Relaxed structures: TaNbS2F4

One point defect at a time was put into TaNbS2F4: Nb vacancy; Nb-on-Ta antisite; Ta interstitial. The perfect cell has 32 atoms. Its lattice was held, and the atoms relaxed.

TaNbS2F4 (P4/mmm), relaxed in PBEsol (Quantum ESPRESSO):
{"group": "P4/mmm", "cell": {"a": 4.05, "c": 9.345}, "sites": [["F", "2e", 0, 0.5, 0.5], ["F", "2f", 0, 0.5, 0], ["Nb", "1d", 0.5, 0.5, 0.5], ["S", "2h", 0.5, 0.5, 0.2482], ["Ta", "1c", 0.5, 0.5, 0]]}

A neutral Nb vacancy in TaNbS2F4 (P4/mmm), 32-atom cell, relaxed in PBEsol (Quantum ESPRESSO):
{"group": "I4/mmm", "cell": {"a": 8.1, "c": 18.69}, "sites": [["F", "8i", 0, 0.2468, 0], ["F", "8j", 0, 0.269, 0.5], ["F", "16n", 0, 0.249, 0.2499], ["Nb", "2a", 0, 0, 0], ["Nb", "4c", 0, 0.5, 0], ["S", "4e", 0, 0, 0.1238], ["S", "4e", 0, 0, 0.3752], ["S", "8g", 0, 0.5, 0.1277], ["Ta", "4d", 0, 0.5, 0.25], ["Ta", "4e", 0, 0, 0.2598]]}

A neutral Nb-on-Ta antisite in TaNbS2F4 (P4/mmm), 32-atom cell, relaxed in PBEsol (Quantum ESPRESSO):
{"group": "I4/mmm", "cell": {"a": 8.1, "c": 18.69}, "sites": [["F", "8i", 0, 0.2531, 0], ["F", "8j", 0, 0.2496, 0.5], ["F", "16n", 0, 0.2502, 0.25], ["Nb", "2a", 0, 0, 0], ["Nb", "4d", 0, 0.5, 0.25], ["Nb", "4e", 0, 0, 0.2484], ["S", "4e", 0, 0, 0.1248], ["S", "4e", 0, 0, 0.3761], ["S", "8g", 0, 0.5, 0.1243], ["Ta", "2b", 0, 0, 0.5], ["Ta", "4c", 0, 0.5, 0]]}

A neutral Ta interstitial in TaNbS2F4 (P4/mmm), 32-atom cell, relaxed in PBEsol (Quantum ESPRESSO):
{"group": "I4mm", "cell": {"a": 8.1, "c": 18.69}, "sites": [["F", "8d", 0, 0.2386, 0.6325], ["F", "8d", 0, 0.249, 0.8663], ["F", "8d", 0, 0.2542, 0.3842], ["F", "8d", 0, 0.33, 0.1161], ["Nb", "8c", 0.2366, 0.2366, 0.1249], ["S", "8c", 0.2078, 0.2078, 0.252], ["S", "8c", 0.2351, 0.2351, 0.9996], ["Ta", "2a", 0, 0, 0.217], ["Ta", "8c", 0.2497, 0.2497, 0.8787]]}
